Relaxed crystal structures

P4S16 (P-1), relaxed in r2SCAN+D4:
{"group": "P-1", "cell": {"a": 6.019, "b": 9.253, "c": 10.632, "alpha": 74.15, "beta": 88.07, "gamma": 67.85}, "sites": [["P", "2i", 0.0846, 0.8394, 0.2782], ["P", "2i", 0.9297, 0.2352, 0.2443], ["S", "2i", 0.7805, 1.061, 0.2418], ["S", "2i", 0.3694, 0.9001, 0.3373], ["S", "2i", 0.1953, 0.1025, 0.4011], ["S", "2i", 0.0101, 0.6593, 0.3764], ["S", "2i", 0.691, 0.4275, 0.2718], ["S", "2i", 0.2541, 0.8139, 0.1009], ["S", "2i", 0.1205, 0.258, 0.0704], ["S", "2i", 0.8219, 0.3674, 0.9387]]}

P4S16 (P-1), relaxed in r2SCAN+D4:
{"group": "P-1", "cell": {"a": 6.066, "b": 9.186, "c": 9.75, "alpha": 94.56, "beta": 79.24, "gamma": 87.93}, "sites": [["P", "2i", 0.7876, -0.0079, 0.2909], ["P", "2i", 0.7255, 0.3363, 0.2144], ["S", "2i", 0.5854, 0.1287, 0.1955], ["S", "2i", 0.9768, 0.1458, 0.3976], ["S", "2i", 0.7948, 0.3418, 0.4177], ["S", "2i", 0.6174, 0.8373, 0.3696], ["S", "2i", 0.519, 0.4905, 0.1917], ["S", "2i", 0.1004, 0.9218, 0.1554], ["S", "2i", 0.0474, 0.3192, 0.0778], ["S", "2i", 0.9313, 0.2955, 0.8927]]}

P4S16 (P-1), relaxed in r2SCAN+D3:
{"group": "P-1", "cell": {"a": 5.981, "b": 9.217, "c": 10.593, "alpha": 74.22, "beta": 87.92, "gamma": 67.8}, "sites": [["P", "2i", 0.0847, 0.8393, 0.2782], ["P", "2i", 0.9287, 0.236, 0.2455], ["S", "2i", 0.7785, 0.0615, 0.2424], ["S", "2i", 0.3707, 0.8996, 0.3384], ["S", "2i", 0.1951, 0.103, 0.4026], ["S", "2i", 0.0102, 0.658, 0.376], ["S", "2i", 0.6878, 0.4287, 0.2737], ["S", "2i", 0.2554, 0.8145, 0.1], ["S", "2i", 0.121, 0.2587, 0.0709], ["S", "2i", 0.8201, 0.368, 0.9395]]}
